Relaxed structures: Fm-3m Au(111) on R-3m RbHoS2(0001)

7 cells of Au(111) on 4 of RbHoS2(0001), with [12-3] along [1-210]; the film is strained by +4.6% and +4.6% in the plane and −5.9% along its normal. The learned potential PET-MAD placed the film on the substrate, for up to three pairs of terminations. DFT then relaxed up to 6 Å on each side of the interface, with the rest of the substrate held and the rest of the film rigid, and the same atoms of each slab alone.

The interface (Au35Ho12Rb12S24), relaxed in r2SCAN+rVV10:
83
Lattice="-8.0449 0 0 4.0225 -6.9671 0 0 0 48" pbc="T T F"
Rb -2.035 -3.498 6.739
Rb -4.047 -0.014 6.739
S -4.022 -4.642 8.818
S -0.009 -4.648 8.794
S -6.033 -1.158 8.818
S -2.02 -1.164 8.794
Ho -2.034 -5.817 10.302
Ho 2.021 -5.801 10.264
Ho -4.045 -2.333 10.302
Ho 0.01 -2.317 10.264
S 0.01 -6.958 11.777
S -2.001 -3.474 11.777
S 1.995 -3.49 11.777
S -0.016 -0.006 11.777
Rb -4.022 -4.645 14.09
Rb 0 -4.645 14.09
Rb -6.034 -1.161 14.09
Rb -2.011 -1.161 14.09
S -2.011 -5.806 16.428
S 2.011 -5.806 16.428
S -4.022 -2.322 16.428
S 0 -2.322 16.428
Ho -2.011 -3.484 17.893
Ho 2.011 -3.484 17.893
Ho -4.022 0 17.893
Ho 0 0 17.893
S -4.022 -4.645 19.357
S 0 -4.645 19.357
S -6.034 -1.161 19.357
S -2.011 -1.161 19.357
Rb -2.011 -5.806 21.695
Rb 2.011 -5.806 21.695
Rb -4.022 -2.322 21.695
Rb 0 -2.322 21.695
S -4.008 -6.959 24.02
S -6.019 -3.477 24.02
S -2.021 -3.491 24.016
S -4.029 -0.008 24.014
Ho -4.038 -4.653 25.534
Ho 0.014 -4.638 25.488
Ho -6.045 -1.169 25.527
Ho -1.998 -1.154 25.49
S -2.003 -5.798 26.938
S 1.996 -5.814 26.925
S -4.011 -2.315 26.941
S -0.007 -2.327 26.914
Rb -1.969 -3.47 29.126
Rb -4.037 0 29.135
Au 1.987 -4.27 32.25
Au -3.698 -6.212 32.252
Au -0.86 -5.23 32.278
Au -3.237 -3.206 32.305
Au -0.264 -2.285 32.273
Au -5.476 -1.24 32.282
Au -2.496 -0.306 32.292
Au -0.262 -6.912 34.507
Au 2.608 -5.899 34.508
Au -2.583 -4.91 34.512
Au 0.299 -3.932 34.518
Au -4.919 -2.919 34.523
Au -1.992 -1.95 34.526
Au -7.19 -0.915 34.514
Au -2.008 -6.579 36.73
Au 0.865 -5.584 36.73
Au -4.306 -4.588 36.73
Au -1.433 -3.593 36.73
Au 1.44 -2.598 36.73
Au -3.732 -1.602 36.73
Au -0.859 -0.607 36.73
Au -3.732 -6.248 38.962
Au -0.858 -5.253 38.962
Au 2.015 -4.257 38.962
Au -3.157 -3.262 38.962
Au -0.284 -2.267 38.962
Au -5.455 -1.271 38.962
Au -2.582 -0.276 38.962
Au -0.282 -6.909 41.231
Au 2.591 -5.913 41.231
Au -2.581 -4.918 41.231
Au 0.292 -3.923 41.231
Au -4.879 -2.927 41.231
Au -2.006 -1.932 41.231
Au -7.178 -0.937 41.231

The strained slab of Fm-3m Au(111) alone (Au35), relaxed in r2SCAN+rVV10:
35
Lattice="-8.0449 0 0 4.0225 -6.9671 0 0 0 22.4" pbc="T T F"
Au -3.733 -6.237 6.75
Au -0.86 -5.242 6.75
Au 2.014 -4.246 6.75
Au -3.158 -3.251 6.75
Au -0.285 -2.256 6.75
Au -5.457 -1.26 6.75
Au -2.584 -0.265 6.75
Au -0.281 -6.899 8.982
Au 2.592 -5.904 8.982
Au -2.58 -4.909 8.982
Au 0.293 -3.913 8.982
Au -4.878 -2.918 8.982
Au -2.005 -1.923 8.982
Au -7.177 -0.927 8.982
Au -2.003 -6.568 11.197
Au 0.87 -5.573 11.197
Au -4.301 -4.577 11.197
Au -1.428 -3.582 11.197
Au 1.445 -2.587 11.197
Au -3.727 -1.591 11.197
Au -0.853 -0.596 11.197
Au -3.727 -6.237 13.429
Au -0.853 -5.242 13.429
Au 2.02 -4.246 13.429
Au -3.152 -3.251 13.429
Au -0.279 -2.256 13.429
Au -5.45 -1.26 13.429
Au -2.577 -0.265 13.429
Au -0.277 -6.898 15.698
Au 2.596 -5.902 15.698
Au -2.576 -4.907 15.698
Au 0.297 -3.912 15.698
Au -4.874 -2.916 15.698
Au -2.001 -1.921 15.698
Au -7.173 -0.926 15.698
